Relaxed structures: CsTlClI

One point defect at a time was put into CsTlClI: I vacancy; Cs vacancy; Cs-on-Tl antisite. The perfect cell has 32 atoms. Its lattice was held, and the atoms relaxed.

CsTlClI (P4mm), relaxed in PBEsol (GPAW):
{"group": "P4mm", "cell": {"a": 4.832, "c": 7.556}, "sites": [["Cl", "1a", 0, 0, 0.0546], ["Cs", "1b", 0.5, 0.5, 0.9881], ["I", "1b", 0.5, 0.5, 0.4847], ["Tl", "1a", 0, 0, 0.4394]]}

A neutral I vacancy in CsTlClI (P4mm), 32-atom cell, spin-polarized, relaxed in PBEsol (GPAW):
{"group": "I4mm", "cell": {"a": 13.666, "c": 15.113}, "sites": [["Cl", "8d", 0, 0.2486, 0.5219], ["Cl", "8d", 0, 0.2488, 0.0331], ["Cs", "2a", 0, 0, 0.4886], ["Cs", "2a", 0, 0, 0.9982], ["Cs", "4b", 0, 0.5, 0.4939], ["Cs", "8c", 0.2489, 0.2489, 0.9943], ["I", "2a", 0, 0, 0.7409], ["I", "4b", 0, 0.5, 0.2414], ["I", "8c", 0.25, 0.25, 0.7424], ["Tl", "8d", 0, 0.2417, 0.2247], ["Tl", "8d", 0, 0.2507, 0.7152]]}

A neutral Cs vacancy in CsTlClI (P4mm), 32-atom cell, relaxed in PBEsol (GPAW):
{"group": "I4mm", "cell": {"a": 13.666, "c": 15.113}, "sites": [["Cl", "8d", 0, 0.2491, 0.028], ["Cl", "8d", 0, 0.2623, 0.5387], ["Cs", "2a", 0, 0, 0.9859], ["Cs", "4b", 0, 0.5, 0.4916], ["Cs", "8c", 0.2417, 0.2417, 0.4935], ["I", "2a", 0, 0, 0.2344], ["I", "2a", 0, 0, 0.7314], ["I", "4b", 0, 0.5, 0.2401], ["I", "8c", 0.2496, 0.2496, 0.2409], ["Tl", "8d", 0, 0.2472, 0.2163], ["Tl", "8d", 0, 0.2484, 0.722]]}

A neutral Cs-on-Tl antisite in CsTlClI (P4mm), 32-atom cell, relaxed in PBEsol (GPAW):
{"group": "I4mm", "cell": {"a": 13.666, "c": 15.113}, "sites": [["Cl", "2a", 0, 0, 0.0063], ["Cl", "2a", 0, 0, 0.5157], ["Cl", "4b", 0, 0.5, 0.0211], ["Cl", "8c", 0.2499, 0.2499, 0.0311], ["Cs", "2a", 0, 0, 0.2258], ["Cs", "8d", 0, 0.2499, 0.9936], ["Cs", "8d", 0, 0.2517, 0.4962], ["I", "8d", 0, 0.2487, 0.7429], ["I", "8d", 0, 0.2604, 0.2465], ["Tl", "2a", 0, 0, 0.714], ["Tl", "4b", 0, 0.5, 0.2148], ["Tl", "8c", 0.2488, 0.2488, 0.723]]}
